Relaxed structures from a DFT study of SiCl3F adsorbed on Si-terminated IrSi(011) (axes b < a < c)

They can include metastable forms and reference structures, such as a clean host or a free molecule. Learned potentials proposed many of the starting structures, and made any amorphous part.

A slab (Cl3FIr48Si49), relaxed in rev-vdW-DF2 with the first 48 atoms held:
101
Lattice="13.176 0 0 -5.5698 11.9409 0 0 0 25" pbc="T T F"
Si 6.923 2.416 6
Si -0.296 2.818 6
Si 2.237 5.401 6
Si 8.194 5.803 6
Si -2.449 8.386 6
Si 3.507 8.788 6
Si 6.04 11.371 6
Si -1.179 11.774 6
Ir 0.398 0.6 6.788
Ir 4.62 2.107 6.788
Ir 8.888 3.585 6.788
Ir -0.066 5.092 6.788
Ir 4.201 6.571 6.788
Ir 8.423 8.078 6.788
Ir -0.485 9.556 6.788
Ir 3.737 11.063 6.788
Ir 6.696 0.194 7.05
Ir 10.963 1.672 7.05
Ir 2.009 3.179 7.05
Ir 6.277 4.657 7.05
Ir -2.677 6.164 7.05
Ir 1.59 7.643 7.05
Ir 5.812 9.15 7.05
Ir -3.096 10.628 7.05
Si 2.703 0.961 7.837
Si 8.66 1.364 7.837
Si 11.193 3.947 7.837
Si 3.973 4.349 7.837
Si 6.506 6.932 7.837
Si -0.713 7.334 7.837
Si 1.82 9.917 7.837
Si 7.777 10.319 7.837
Si 12.434 0.724 8.916
Si 5.215 1.126 8.916
Si 7.747 3.709 8.916
Si 0.528 4.111 8.916
Si 3.061 6.694 8.916
Si 9.018 7.096 8.916
Si -1.625 9.68 8.916
Si 4.331 10.082 8.916
Ir 10.131 0.415 9.704
Ir 1.222 1.894 9.704
Ir 5.444 3.401 9.704
Ir 9.712 4.879 9.704
Ir 0.758 6.386 9.704
Ir 5.025 7.864 9.704
Ir -3.929 9.371 9.704
Ir 0.339 10.849 9.704
Ir 7.526 1.504 9.913
Ir -1.375 2.979 9.913
Ir 2.837 4.488 9.91
Ir 7.114 5.965 9.912
Ir -1.847 7.476 9.912
Ir 2.428 8.95 9.912
Ir 6.643 10.462 9.912
Ir -2.259 11.933 9.912
Si 3.515 2.274 10.748
Si -1.171 5.26 10.749
Si 4.817 5.639 10.749
Si 7.318 8.246 10.748
Si 0.134 8.625 10.749
Si 9.507 2.654 10.75
Si 2.632 11.23 10.751
Si -4.552 11.61 10.751
Si 0.126 2.167 11.884
Si 6.159 2.519 11.882
Si 8.616 5.15 11.883
Si 1.471 5.507 11.882
Si 3.929 8.141 11.883
Si -3.215 8.496 11.883
Si -0.756 11.122 11.883
Si 5.273 11.479 11.884
Ir 6.867 0.31 12.601
Ir 10.998 1.875 12.6
Ir 2.18 3.296 12.598
Ir 6.311 4.859 12.594
Ir -2.507 6.281 12.598
Ir 1.624 7.846 12.596
Ir 5.985 9.267 12.599
Ir -3.061 10.832 12.602
Ir 4.217 1.37 12.814
Ir 8.392 2.908 12.817
Ir -0.469 4.356 12.815
Ir 3.708 5.896 12.819
Ir 8.023 7.34 12.813
Ir -0.981 8.88 12.815
Ir 3.335 10.326 12.818
Ir 7.509 11.865 12.816
Si 9.119 0.67 13.421
Si 1.881 1.084 13.421
Si 4.434 3.651 13.408
Si 10.372 4.068 13.42
Si -0.258 6.64 13.415
Si 5.692 7.052 13.406
Si 8.235 9.625 13.419
Si 0.999 10.038 13.421
Cl 2.555 6.254 16.219
F 4.535 4.098 16.548
Cl 5.797 6.746 16.825
Si 4.199 5.531 17.156
Cl 3.877 5.314 19.144

A slab (Cl3FIr48Si49), relaxed in rev-vdW-DF2 with the first 48 atoms held:
101
Lattice="13.176 0 0 -5.5698 11.9409 0 0 0 25" pbc="T T F"
Si 6.923 2.416 6
Si -0.296 2.818 6
Si 2.237 5.401 6
Si 8.194 5.803 6
Si -2.449 8.386 6
Si 3.507 8.788 6
Si 6.04 11.371 6
Si -1.179 11.774 6
Ir 0.398 0.6 6.788
Ir 4.62 2.107 6.788
Ir 8.888 3.585 6.788
Ir -0.066 5.092 6.788
Ir 4.201 6.571 6.788
Ir 8.423 8.078 6.788
Ir -0.485 9.556 6.788
Ir 3.737 11.063 6.788
Ir 6.696 0.194 7.05
Ir 10.963 1.672 7.05
Ir 2.009 3.179 7.05
Ir 6.277 4.657 7.05
Ir -2.677 6.164 7.05
Ir 1.59 7.643 7.05
Ir 5.812 9.15 7.05
Ir -3.096 10.628 7.05
Si 2.703 0.961 7.837
Si 8.66 1.364 7.837
Si 11.193 3.947 7.837
Si 3.973 4.349 7.837
Si 6.506 6.932 7.837
Si -0.713 7.334 7.837
Si 1.82 9.917 7.837
Si 7.777 10.319 7.837
Si 12.434 0.724 8.916
Si 5.215 1.126 8.916
Si 7.747 3.709 8.916
Si 0.528 4.111 8.916
Si 3.061 6.694 8.916
Si 9.018 7.096 8.916
Si -1.625 9.68 8.916
Si 4.331 10.082 8.916
Ir 10.131 0.415 9.704
Ir 1.222 1.894 9.704
Ir 5.444 3.401 9.704
Ir 9.712 4.879 9.704
Ir 0.758 6.386 9.704
Ir 5.025 7.864 9.704
Ir -3.929 9.371 9.704
Ir 0.339 10.849 9.704
Ir 7.526 1.505 9.914
Ir -1.375 2.979 9.913
Ir 2.838 4.489 9.912
Ir 7.114 5.964 9.913
Ir -1.848 7.475 9.912
Ir 2.429 8.95 9.909
Ir 6.642 10.461 9.911
Ir -2.259 11.934 9.912
Si 7.319 8.245 10.749
Si 0.133 8.626 10.743
Si 3.516 2.274 10.751
Si 9.507 2.654 10.751
Si -1.171 5.26 10.751
Si 4.819 5.64 10.752
Si 2.633 11.229 10.753
Si -4.553 11.61 10.75
Si 0.128 2.169 11.884
Si 6.158 2.522 11.883
Si 8.616 5.153 11.884
Si 1.472 5.505 11.882
Si 3.931 8.14 11.882
Si -3.218 8.494 11.883
Si -0.757 11.126 11.882
Si 5.273 11.481 11.883
Ir 6.867 0.311 12.604
Ir 10.999 1.876 12.602
Ir 2.181 3.297 12.603
Ir 6.311 4.861 12.602
Ir -2.506 6.282 12.601
Ir 1.623 7.847 12.584
Ir 5.986 9.269 12.597
Ir -3.061 10.832 12.6
Ir 4.218 1.371 12.817
Ir 8.393 2.909 12.816
Ir -0.467 4.357 12.818
Ir 3.707 5.897 12.818
Ir 8.022 7.343 12.816
Ir -0.982 8.88 12.81
Ir 3.336 10.327 12.821
Ir 7.509 11.866 12.816
Si 9.118 0.672 13.422
Si 1.882 1.083 13.421
Si 4.435 3.654 13.418
Si 10.372 4.069 13.42
Si -0.255 6.643 13.414
Si 5.69 7.054 13.413
Si 8.235 9.627 13.42
Si 0.997 10.037 13.412
Cl 2.361 5.861 16.246
Cl 3.97 8.795 16.223
Cl 0.699 8.69 16.874
Si 2.472 7.715 17.067
F 2.78 7.555 18.616

A slab (Cl3FIr48Si49), relaxed in rev-vdW-DF2 with the first 48 atoms held:
101
Lattice="13.176 0 0 -5.5698 11.9409 0 0 0 25" pbc="T T F"
Si 6.923 2.416 6
Si -0.296 2.818 6
Si 2.237 5.401 6
Si 8.194 5.803 6
Si -2.449 8.386 6
Si 3.507 8.788 6
Si 6.04 11.371 6
Si -1.179 11.774 6
Ir 0.398 0.6 6.788
Ir 4.62 2.107 6.788
Ir 8.888 3.585 6.788
Ir -0.066 5.092 6.788
Ir 4.201 6.571 6.788
Ir 8.423 8.078 6.788
Ir -0.485 9.556 6.788
Ir 3.737 11.063 6.788
Ir 6.696 0.194 7.05
Ir 10.963 1.672 7.05
Ir 2.009 3.179 7.05
Ir 6.277 4.657 7.05
Ir -2.677 6.164 7.05
Ir 1.59 7.643 7.05
Ir 5.812 9.15 7.05
Ir -3.096 10.628 7.05
Si 2.703 0.961 7.837
Si 8.66 1.364 7.837
Si 11.193 3.947 7.837
Si 3.973 4.349 7.837
Si 6.506 6.932 7.837
Si -0.713 7.334 7.837
Si 1.82 9.917 7.837
Si 7.777 10.319 7.837
Si 12.434 0.724 8.916
Si 5.215 1.126 8.916
Si 7.747 3.709 8.916
Si 0.528 4.111 8.916
Si 3.061 6.694 8.916
Si 9.018 7.096 8.916
Si -1.625 9.68 8.916
Si 4.331 10.082 8.916
Ir 10.131 0.415 9.704
Ir 1.222 1.894 9.704
Ir 5.444 3.401 9.704
Ir 9.712 4.879 9.704
Ir 0.758 6.386 9.704
Ir 5.025 7.864 9.704
Ir -3.929 9.371 9.704
Ir 0.339 10.849 9.704
Ir 7.526 1.506 9.912
Ir -1.375 2.979 9.912
Ir 2.84 4.491 9.913
Ir 7.114 5.963 9.912
Ir -1.847 7.475 9.913
Ir 2.428 8.949 9.913
Ir 6.641 10.46 9.91
Ir -2.259 11.935 9.911
Si 3.515 2.275 10.75
Si 9.508 2.655 10.749
Si 7.318 8.244 10.745
Si 2.632 11.231 10.75
Si -1.171 5.26 10.752
Si 4.821 5.639 10.751
Si 0.134 8.625 10.751
Si -4.556 11.611 10.751
Si 0.127 2.17 11.884
Si 6.158 2.526 11.883
Si 8.618 5.152 11.883
Si 1.47 5.509 11.884
Si 3.928 8.137 11.883
Si -3.212 8.491 11.882
Si -0.756 11.122 11.883
Si 5.274 11.479 11.882
Ir 6.866 0.311 12.598
Ir 10.998 1.876 12.597
Ir 2.181 3.297 12.601
Ir 6.313 4.862 12.602
Ir -2.506 6.281 12.604
Ir 1.625 7.847 12.601
Ir 5.982 9.266 12.594
Ir -3.061 10.833 12.594
Ir 4.221 1.371 12.814
Ir 8.393 2.91 12.815
Ir -0.468 4.357 12.818
Ir 3.706 5.895 12.817
Ir 8.02 7.34 12.811
Ir -0.98 8.879 12.818
Ir 3.335 10.327 12.816
Ir 7.511 11.867 12.822
Si 9.116 0.671 13.416
Si 1.89 1.083 13.413
Si 4.433 3.656 13.418
Si 10.372 4.068 13.421
Si -0.254 6.641 13.421
Si 5.685 7.055 13.422
Si 8.235 9.623 13.398
Si 0.999 10.04 13.42
Cl 11.901 0.069 16.201
F 1.616 0.425 16.631
Cl 8.49 9.515 16.719
Si -5.145 11.451 17.152
Cl -5.31 11.701 19.155

A slab (Cl3FIr48Si49), relaxed in rev-vdW-DF2 with the first 48 atoms held:
101
Lattice="13.176 0 0 -5.5698 11.9409 0 0 0 25" pbc="T T F"
Si 6.923 2.416 6
Si -0.296 2.818 6
Si 2.237 5.401 6
Si 8.194 5.803 6
Si -2.449 8.386 6
Si 3.507 8.788 6
Si 6.04 11.371 6
Si -1.179 11.774 6
Ir 0.398 0.6 6.788
Ir 4.62 2.107 6.788
Ir 8.888 3.585 6.788
Ir -0.066 5.092 6.788
Ir 4.201 6.571 6.788
Ir 8.423 8.078 6.788
Ir -0.485 9.556 6.788
Ir 3.737 11.063 6.788
Ir 6.696 0.194 7.05
Ir 10.963 1.672 7.05
Ir 2.009 3.179 7.05
Ir 6.277 4.657 7.05
Ir -2.677 6.164 7.05
Ir 1.59 7.643 7.05
Ir 5.812 9.15 7.05
Ir -3.096 10.628 7.05
Si 2.703 0.961 7.837
Si 8.66 1.364 7.837
Si 11.193 3.947 7.837
Si 3.973 4.349 7.837
Si 6.506 6.932 7.837
Si -0.713 7.334 7.837
Si 1.82 9.917 7.837
Si 7.777 10.319 7.837
Si 12.434 0.724 8.916
Si 5.215 1.126 8.916
Si 7.747 3.709 8.916
Si 0.528 4.111 8.916
Si 3.061 6.694 8.916
Si 9.018 7.096 8.916
Si -1.625 9.68 8.916
Si 4.331 10.082 8.916
Ir 10.131 0.415 9.704
Ir 1.222 1.894 9.704
Ir 5.444 3.401 9.704
Ir 9.712 4.879 9.704
Ir 0.758 6.386 9.704
Ir 5.025 7.864 9.704
Ir -3.929 9.371 9.704
Ir 0.339 10.849 9.704
Ir 7.525 1.505 9.912
Ir -1.376 2.977 9.912
Ir 2.84 4.491 9.911
Ir 7.114 5.964 9.913
Ir -1.847 7.476 9.912
Ir 2.428 8.95 9.912
Ir 6.643 10.461 9.913
Ir -2.259 11.934 9.912
Si 3.516 2.274 10.746
Si 9.506 2.655 10.749
Si -1.17 5.258 10.749
Si 7.318 8.246 10.75
Si 0.135 8.625 10.748
Si 4.82 5.64 10.751
Si 2.632 11.23 10.751
Si -4.553 11.61 10.751
Si 0.124 2.166 11.882
Si 6.156 2.522 11.883
Si 8.611 5.151 11.882
Si 1.471 5.508 11.882
Si 3.928 8.139 11.884
Si -3.22 8.492 11.883
Si -0.757 11.123 11.883
Si 5.272 11.478 11.884
Ir 6.865 0.31 12.602
Ir 10.996 1.876 12.598
Ir 2.18 3.294 12.589
Ir 6.309 4.86 12.602
Ir -2.51 6.278 12.593
Ir 1.623 7.848 12.598
Ir 5.982 9.266 12.601
Ir -3.063 10.83 12.599
Ir 4.216 1.37 12.814
Ir 8.39 2.907 12.816
Ir -0.468 4.358 12.817
Ir 3.703 5.894 12.816
Ir 8.019 7.341 12.815
Ir -0.985 8.88 12.813
Ir 3.333 10.327 12.816
Ir 7.507 11.865 12.818
Si 9.117 0.67 13.421
Si 1.882 1.082 13.417
Si 4.431 3.652 13.415
Si 10.366 4.07 13.416
Si -0.261 6.645 13.407
Si 5.684 7.054 13.421
Si 8.233 9.625 13.42
Si 0.997 10.037 13.421
Cl -0.091 3.15 16.235
Cl 2.39 5.396 16.342
Cl -0.763 6.371 16.792
Si 0.579 4.868 17.084
F 0.718 4.634 18.648

A slab (Cl3FIr48Si49), relaxed in rev-vdW-DF2 with the first 48 atoms held:
101
Lattice="13.176 0 0 -5.5698 11.9409 0 0 0 25" pbc="T T F"
Si 6.923 2.416 6
Si -0.296 2.818 6
Si 2.237 5.401 6
Si 8.194 5.803 6
Si -2.449 8.386 6
Si 3.507 8.788 6
Si 6.04 11.371 6
Si -1.179 11.774 6
Ir 0.398 0.6 6.788
Ir 4.62 2.107 6.788
Ir 8.888 3.585 6.788
Ir -0.066 5.092 6.788
Ir 4.201 6.571 6.788
Ir 8.423 8.078 6.788
Ir -0.485 9.556 6.788
Ir 3.737 11.063 6.788
Ir 6.696 0.194 7.05
Ir 10.963 1.672 7.05
Ir 2.009 3.179 7.05
Ir 6.277 4.657 7.05
Ir -2.677 6.164 7.05
Ir 1.59 7.643 7.05
Ir 5.812 9.15 7.05
Ir -3.096 10.628 7.05
Si 2.703 0.961 7.837
Si 8.66 1.364 7.837
Si 11.193 3.947 7.837
Si 3.973 4.349 7.837
Si 6.506 6.932 7.837
Si -0.713 7.334 7.837
Si 1.82 9.917 7.837
Si 7.777 10.319 7.837
Si 12.434 0.724 8.916
Si 5.215 1.126 8.916
Si 7.747 3.709 8.916
Si 0.528 4.111 8.916
Si 3.061 6.694 8.916
Si 9.018 7.096 8.916
Si -1.625 9.68 8.916
Si 4.331 10.082 8.916
Ir 10.131 0.415 9.704
Ir 1.222 1.894 9.704
Ir 5.444 3.401 9.704
Ir 9.712 4.879 9.704
Ir 0.758 6.386 9.704
Ir 5.025 7.864 9.704
Ir -3.929 9.371 9.704
Ir 0.339 10.849 9.704
Ir 7.526 1.504 9.913
Ir -1.375 2.979 9.913
Ir 2.837 4.489 9.909
Ir 7.114 5.965 9.911
Ir -1.847 7.476 9.912
Ir 2.428 8.949 9.912
Ir 6.643 10.462 9.912
Ir -2.259 11.933 9.912
Si 3.515 2.273 10.746
Si -1.171 5.26 10.749
Si 4.816 5.64 10.749
Si 7.318 8.246 10.748
Si 0.134 8.625 10.749
Si 9.507 2.654 10.751
Si 2.632 11.23 10.752
Si -4.552 11.61 10.751
Si 0.125 2.166 11.883
Si 6.16 2.518 11.882
Si 8.617 5.15 11.882
Si 1.47 5.508 11.882
Si 3.929 8.141 11.883
Si -3.215 8.496 11.883
Si -0.755 11.122 11.883
Si 5.273 11.479 11.884
Ir 6.866 0.31 12.604
Ir 10.997 1.875 12.601
Ir 2.179 3.295 12.595
Ir 6.311 4.86 12.59
Ir -2.507 6.281 12.598
Ir 1.624 7.846 12.597
Ir 5.985 9.267 12.599
Ir -3.061 10.832 12.603
Ir 4.216 1.369 12.812
Ir 8.392 2.908 12.818
Ir -0.469 4.356 12.815
Ir 3.708 5.896 12.82
Ir 8.023 7.34 12.812
Ir -0.98 8.879 12.815
Ir 3.335 10.326 12.819
Ir 7.509 11.865 12.816
Si 9.119 0.67 13.422
Si 1.881 1.084 13.422
Si 4.432 3.652 13.4
Si 10.371 4.068 13.421
Si -0.257 6.64 13.417
Si 5.693 7.052 13.405
Si 8.235 9.625 13.418
Si 0.999 10.038 13.422
Cl 2.6 6.106 16.199
Cl 4.733 3.591 16.724
Cl 5.818 6.748 16.803
Si 4.255 5.511 17.203
F 3.965 5.569 18.762
